Relaxed crystal structures

Nd2Cu2Cd (P4/mbm), relaxed in r2SCAN:
{"group": "P4/mbm", "cell": {"a": 7.733, "c": 3.816}, "sites": [["Nd", "4g", 0.1749, 0.6749, 0], ["Cu", "4h", 0.3825, 0.8825, 0.5], ["Cd", "2b", 0, 0, 0.5]]}

NdCu2In (Fm-3m), relaxed in r2SCAN:
{"group": "Fm-3m", "cell": {"a": 6.74}, "sites": [["Nd", "4a", 0, 0, 0], ["In", "4b", 0.5, 0.5, 0.5], ["Cu", "8c", 0.25, 0.25, 0.25]]}

PtCu8 (I4/mmm), relaxed in r2SCAN:
{"group": "I4/mmm", "cell": {"a": 7.673, "c": 3.636}, "sites": [["Pt", "2a", 0, 0, 0], ["Cu", "8h", 0.3292, 0.3292, 0], ["Cu", "8i", 0.3372, 0, 0]]}

CuAl (C2/m), relaxed in r2SCAN:
{"group": "I2/m", "cell": {"a": 9.838, "b": 4.052, "c": 6.846, "beta": 90.12}, "sites": [["Cu", "2a", 0, 0, 0], ["Cu", "4i", 0.258, 0, 0.0176], ["Cu", "4i", 0.1083, 0, 0.3365], ["Al", "2d", 0.5, 0, 0], ["Al", "4i", 0.1554, 0, 0.6946], ["Al", "4i", 0.3767, 0, 0.3819]]}

CuGa (C2/m), relaxed in r2SCAN:
{"group": "I2/m", "cell": {"a": 9.817, "b": 4.079, "c": 6.946, "beta": 90.81}, "sites": [["Cu", "2a", 0, 0, 0], ["Cu", "4i", 0.256, 0, 0.0183], ["Cu", "4i", 0.1115, 0, 0.3354], ["Ga", "2d", 0.5, 0, 0], ["Ga", "4i", 0.1563, 0, 0.6946], ["Ga", "4i", 0.38, 0, 0.3803]]}

CuIn (C2/m), relaxed in r2SCAN:
{"group": "I2/m", "cell": {"a": 10.501, "b": 4.416, "c": 7.454, "beta": 91.81}, "sites": [["Cu", "2a", 0, 0, 0], ["Cu", "4i", 0.2537, 0, 0.0299], ["Cu", "4i", 0.1165, 0, 0.327], ["In", "2d", 0.5, 0, 0], ["In", "4i", 0.1521, 0, 0.6978], ["In", "4i", 0.3767, 0, 0.383]]}

CuGa (P6/mmm), relaxed in r2SCAN:
{"group": "P6/mmm", "cell": {"a": 4.999, "c": 4.167}, "sites": [["Cu", "3f", 0.5, 0, 0], ["Ga", "1a", 0, 0, 0], ["Ga", "2d", "1/3", "2/3", 0.5]]}

CuGa (C2/m), relaxed in r2SCAN:
{"group": "C2/m", "cell": {"a": 11.535, "b": 4.071, "c": 4.965, "beta": 103.79}, "sites": [["Cu", "2a", 0, 0, 0], ["Cu", "2c", 0, 0, 0.5], ["Cu", "4i", 0.2056, 0, 0.3487], ["Ga", "4i", 0.1979, 0, 0.8425], ["Ga", "4i", 0.5664, 0, 0.2949]]}

CuGa (P-3m1), relaxed in r2SCAN:
{"group": "P-3m1", "cell": {"a": 4.073, "c": 9.808}, "sites": [["Ga", "1a", 0, 0, 0], ["Cu", "2c", 0, 0, 0.2559], ["Cu", "1b", 0, 0, 0.5], ["Cu", "2d", "1/3", "2/3", 0.1112], ["Ga", "2d", "1/3", "2/3", 0.3934], ["Ga", "2d", "1/3", "2/3", 0.8123]]}
